Relaxed crystal structures

KNbAs2 (C2/c), relaxed in r2SCAN:
{"group": "C2/c", "cell": {"a": 7.969, "b": 11.637, "c": 6.504, "beta": 118.91}, "sites": [["K", "4e", 0, 0.3552, 0.25], ["Nb", "4e", 0, 0.9902, 0.25], ["As", "8f", 0.2024, 0.1044, 0.1356]]}

Ba3NbAs3O (Pnma), relaxed in r2SCAN:
{"group": "Pnma", "cell": {"a": 6.798, "b": 11.196, "c": 13.637}, "sites": [["Ba", "8d", 0.7453, 0.0459, 0.1306], ["Ba", "4c", 0.7709, 0.25, 0.871], ["Nb", "4c", 0.3397, 0.25, 0.0457], ["As", "8d", 0.2385, 0.0566, 0.1179], ["As", "4c", 0.2701, 0.25, 0.8679], ["O", "4c", 0.6142, 0.25, 0.0522]]}

Ba3NbBi3O (Pnma), relaxed in r2SCANh:
{"group": "Pnma", "cell": {"a": 7.184, "b": 11.873, "c": 14.366}, "sites": [["Ba", "8d", 0.7233, 0.0501, 0.1323], ["Ba", "4c", 0.7994, 0.25, 0.8891], ["Nb", "4c", 0.3566, 0.25, 0.0398], ["Bi", "8d", 0.2206, 0.0539, 0.113], ["Bi", "4c", 0.3015, 0.25, 0.8526], ["O", "4c", 0.6124, 0.25, 0.0564]]}
